Relaxed surfaces of Zr3InN (Cmcm)

Miller indices refer to the conventional cell with roughly a = 3.4 Å, b = 12.0 Å, c = 9.3 Å. A slab's termination, or an adsorbate's site, needn't be the most stable one. Unless it was free, the lattice is the bulk crystal's, which may come from another functional.

A (130) slab (10 In, 10 N and 30 Zr atoms), relaxed in r2SCAN:
50
Lattice="7.8308 0 0 0 9.1877 0 0 0 26.5567" pbc="T T F"
In 2.298 6.891 7.425
Zr 7.765 4.96 7.911
Zr 7.765 8.821 7.911
Zr 5.261 6.891 7.998
N 5.697 0.009 8.167
In 1.24 2.297 8.229
N 5.697 4.585 8.167
Zr 3.561 0.385 8.519
Zr 3.561 4.209 8.519
Zr 6.077 2.297 8.646
In 0.162 6.891 10.103
Zr 3.167 6.891 10.389
Zr 5.69 4.954 10.454
Zr 5.69 8.828 10.454
N 3.458 0.025 10.696
N 3.458 4.569 10.696
Zr 1.245 0.42 10.924
Zr 1.245 4.174 10.924
Zr 3.843 2.297 10.961
In 6.805 2.297 11.45
In 5.705 6.891 12.72
Zr 3.406 4.915 12.895
Zr 3.406 8.866 12.895
Zr 0.915 6.891 12.999
N 1.253 0 13.278
N 1.253 4.594 13.278
Zr 1.592 2.297 13.557
Zr 6.931 0.321 13.661
Zr 6.931 4.273 13.661
In 4.632 2.297 13.836
In 3.533 6.891 15.107
Zr 1.262 5.014 15.632
Zr 6.495 6.891 15.595
Zr 1.262 8.767 15.632
N 6.879 4.619 15.861
N 6.879 9.163 15.861
Zr 4.647 0.36 16.103
Zr 4.647 4.234 16.103
Zr 7.17 2.297 16.168
In 2.345 2.297 16.454
Zr 4.26 6.891 17.91
Zr 6.776 4.979 18.038
Zr 6.776 8.803 18.038
In 1.267 6.891 18.327
N 4.64 4.603 18.389
N 4.64 9.178 18.389
Zr 2.572 0.366 18.645
Zr 5.076 2.297 18.559
Zr 2.572 4.228 18.645
In 0.209 2.297 19.132

A (001) slab (4 In, 4 N and 12 Zr atoms), relaxed in r2SCAN with the first 10 atoms held:
20
Lattice="3.3832 0 0 1.6916 5.9639 0 0 0 31.4202" pbc="T T F"
In 3.383 3.011 12.094
Zr 1.692 5.526 12.094
Zr 1.692 1.444 14.049
N 0 0 14.391
Zr 3.383 4.52 14.733
Zr 3.383 0.438 16.688
In 1.692 2.953 16.688
Zr 3.383 4.52 18.643
N 0 0 18.985
Zr 1.692 1.444 19.326
In 1.692 2.973 7.308
Zr 3.383 0.434 7.66
Zr 3.383 4.47 9.439
N 1.692 5.939 9.826
Zr 1.692 1.43 10.137
In 3.383 2.99 21.291
Zr 1.692 5.533 21.283
Zr 1.692 1.403 23.252
N 1.692 5.916 23.653
Zr 3.383 4.483 23.848

A (010) slab (6 In, 6 N and 18 Zr atoms), relaxed in r2SCAN:
30
Lattice="3.3832 0 0 0 9.1877 0 0 0 32.8327" pbc="T T F"
In 0 2.297 7.509
Zr 0 5.073 9.068
Zr 0 8.708 9.068
Zr 1.692 2.297 9.966
N 1.692 4.62 10.422
N 1.692 9.161 10.422
Zr 1.692 6.891 10.976
Zr 0 0.35 11.878
Zr 0 4.244 11.878
In 0 6.891 13.445
In 1.692 2.297 13.465
Zr 1.692 4.929 14.975
Zr 1.692 8.852 14.975
Zr 0 2.297 15.979
N 0 0 16.416
N 0 4.594 16.416
Zr 0 6.891 16.854
Zr 1.692 0.335 17.858
Zr 1.692 4.258 17.858
In 0 2.297 19.388
In 1.692 6.891 19.368
Zr 0 4.944 20.954
Zr 0 8.838 20.954
Zr 1.692 2.297 21.856
N 1.692 0.026 22.411
N 1.692 4.568 22.411
Zr 1.692 6.891 22.867
Zr 0 0.48 23.765
Zr 0 4.114 23.765
In 0 6.891 25.323

A (011) slab (6 In, 6 N and 18 Zr atoms), relaxed in r2SCAN:
30
Lattice="3.3832 0 0 0 15.056 0 0 0 25.3833" pbc="T T F"
Zr 0 13.856 7.659
Zr 1.692 11.365 7.933
Zr 0 3.32 8.75
In 1.692 0.894 8.901
In 1.692 8.543 8.968
N 1.692 4.705 9.121
N 0 12.223 9.115
Zr 0 6.087 9.644
Zr 1.692 13.198 10.244
Zr 0 10.526 10.646
Zr 1.692 3.713 11.273
Zr 0 1.005 11.467
Zr 1.692 8.111 12.033
N 1.692 1.921 12.692
In 0 5.705 12.67
N 0 9.449 12.692
In 0 13.193 12.713
Zr 1.692 10.787 13.35
Zr 0 2.837 13.917
Zr 1.692 0.129 14.11
Zr 0 8.373 14.737
Zr 1.692 5.701 15.139
Zr 0 12.812 15.74
N 0 6.676 16.268
N 1.692 14.194 16.262
In 1.692 10.356 16.416
In 1.692 2.948 16.483
Zr 0 0.523 16.633
Zr 1.692 7.534 17.451
Zr 0 5.042 17.724
